Relaxed structures: Im-3m Li(110) on Pnma SrRuO3(010)

11 cells of Li(110) on 3 of SrRuO3(010), with [1-13] along [001]; the film is strained by +1.8% and −3.3% in the plane and +1.1% along its normal. The learned potential PET-MAD placed the film on the substrate, for up to three pairs of terminations. DFT then relaxed up to 6 Å on each side of the interface, with the rest of the substrate held and the rest of the film rigid, and the same atoms of each slab alone.

The strained slab of Im-3m Li(110) alone (Li55), relaxed in r2SCAN+rVV10:
55
Lattice="0 5.5681 0 -16.5945 0 0 0 0 23.04" pbc="T T F"
Li -2.718 0.077 6.704
Li -5.735 0.584 6.704
Li -8.752 1.09 6.704
Li -11.769 1.596 6.704
Li -14.787 2.102 6.704
Li -1.209 2.608 6.704
Li -4.226 3.115 6.704
Li -7.244 3.621 6.704
Li -10.261 4.127 6.704
Li -13.278 4.633 6.704
Li -16.295 5.139 6.704
Li -11.015 0.076 9.085
Li -14.032 0.583 9.085
Li -0.455 1.089 9.085
Li -3.472 1.595 9.085
Li -6.489 2.101 9.085
Li -9.507 2.607 9.085
Li -12.524 3.114 9.085
Li -15.541 3.62 9.085
Li -1.964 4.126 9.085
Li -4.981 4.632 9.085
Li -7.998 5.138 9.085
Li -2.721 0.072 11.517
Li -5.738 0.578 11.517
Li -8.755 1.085 11.517
Li -11.773 1.591 11.517
Li -14.79 2.097 11.517
Li -1.212 2.603 11.517
Li -4.23 3.109 11.517
Li -7.247 3.615 11.517
Li -10.264 4.122 11.517
Li -13.281 4.628 11.517
Li -16.298 5.134 11.517
Li -11.017 0.075 13.953
Li -14.034 0.581 13.953
Li -0.457 1.087 13.953
Li -3.474 1.593 13.953
Li -6.491 2.1 13.953
Li -9.508 2.606 13.953
Li -12.525 3.112 13.953
Li -15.542 3.618 13.953
Li -1.965 4.125 13.953
Li -4.982 4.631 13.953
Li -7.999 5.137 13.953
Li -2.717 0.077 16.336
Li -5.734 0.583 16.336
Li -8.751 1.089 16.336
Li -11.769 1.596 16.336
Li -14.786 2.102 16.336
Li -1.209 2.608 16.336
Li -4.226 3.114 16.336
Li -7.243 3.62 16.336
Li -10.26 4.127 16.336
Li -13.277 4.633 16.336
Li -16.294 5.139 16.336
